Relaxed structures: Fm-3m NaCl(100) on Pca21 CoAsS(010)

2 cells of NaCl(100) on 1 of CoAsS(010), with [010] along [001]; the film is strained by −0.1% and −0.2% in the plane and +0.3% along its normal. The learned potential PET-MAD placed the film on the substrate, for up to three pairs of terminations. DFT then relaxed up to 6 Å on each side of the interface, with the rest of the substrate held and the rest of the film rigid, and the same atoms of each slab alone.

The interface (16 As, 14 Cl, 16 Co, 14 Na and 16 S atoms), relaxed in r2SCAN+rVV10:
76
Lattice="5.5386 0 0 0 5.544 0 0 0 53.76" pbc="T T F"
S 0.743 3.475 6.911
S 3.513 4.838 6.91
Co 2.736 2.874 7.589
Co 5.507 5.437 7.589
As 2.103 0.671 8.099
As 4.87 2.096 8.099
As 2.1 3.445 9.661
As 4.869 4.868 9.662
Co 2.765 0.044 10.361
Co 5.533 2.726 10.361
S 0.677 0.662 10.952
S 3.446 2.109 10.953
S 0.666 3.426 12.403
S 3.435 4.89 12.403
Co 2.772 2.801 13.014
Co 0.003 5.515 13.014
As 2.119 0.664 13.732
As 4.888 2.108 13.732
As 2.119 3.436 15.177
As 4.888 4.88 15.177
Co 2.772 0.029 15.895
Co 0.003 2.743 15.895
S 0.666 0.654 16.506
S 3.435 2.118 16.506
S 0.666 3.426 17.953
S 3.435 4.89 17.953
Co 2.772 2.801 18.564
Co 0.003 5.515 18.564
As 2.119 0.664 19.282
As 4.888 2.108 19.282
As 2.119 3.436 20.727
As 4.888 4.88 20.727
Co 2.772 0.029 21.445
Co 0.003 2.743 21.445
S 0.666 0.654 22.056
S 3.435 2.118 22.056
S 0.665 3.429 23.503
S 3.434 4.889 23.503
Co 2.763 2.814 24.123
Co 5.532 5.505 24.124
As 2.102 0.668 24.808
As 4.872 2.107 24.81
As 2.115 3.445 26.332
As 4.884 4.876 26.333
Co 2.75 0.083 26.899
Co 5.519 2.695 26.902
S 0.743 0.689 27.52
S 3.511 2.09 27.522
Cl 0.449 2.899 30.042
Cl 3.219 5.461 30.073
Na 0.436 0.074 30.195
Na 3.205 2.743 30.191
Cl 0.431 0.049 32.923
Na 3.2 -0.001 32.879
Na 0.43 2.823 32.87
Cl 3.2 2.773 32.921
Na 0.429 0.026 35.69
Cl 3.199 0.026 35.69
Cl 0.429 2.798 35.69
Na 3.199 2.798 35.69
Cl 0.429 0.026 38.475
Na 3.199 0.026 38.475
Na 0.429 2.798 38.475
Cl 3.199 2.798 38.475
Na 0.429 0.026 41.259
Cl 3.199 0.026 41.259
Cl 0.429 2.798 41.259
Na 3.199 2.798 41.259
Cl 0.433 0.027 44.03
Cl 3.203 2.799 44.03
Na 3.211 0.033 44.06
Na 0.442 2.805 44.06
Na 0.434 0.029 46.772
Na 3.204 2.801 46.772
Cl 3.203 0.027 46.878
Cl 0.434 2.799 46.878

The strained slab of Fm-3m NaCl(100) alone (14 Cl and 14 Na atoms), relaxed in r2SCAN+rVV10:
28
Lattice="5.5386 0 0 0 5.544 0 0 0 30.24" pbc="T T F"
Cl 3.194 0.032 6.72
Cl 0.425 2.799 6.722
Na 0.422 0.028 6.824
Na 3.193 2.805 6.829
Na 3.194 0.022 9.525
Na 0.421 2.803 9.526
Cl 0.425 0.025 9.562
Cl 3.193 2.801 9.564
Na 0.425 0.029 12.332
Cl 3.194 0.029 12.332
Cl 0.425 2.801 12.332
Na 3.194 2.801 12.332
Cl 0.425 0.029 15.116
Na 3.194 0.029 15.116
Na 0.425 2.801 15.116
Cl 3.194 2.801 15.116
Na 0.425 0.029 17.901
Cl 3.194 0.029 17.901
Cl 0.425 2.801 17.901
Na 3.194 2.801 17.901
Cl 0.429 0.03 20.672
Na 3.206 0.036 20.702
Na 0.437 2.808 20.702
Cl 3.198 2.802 20.672
Na 0.43 0.032 23.413
Na 3.199 2.804 23.413
Cl 3.199 0.03 23.52
Cl 0.429 2.802 23.52
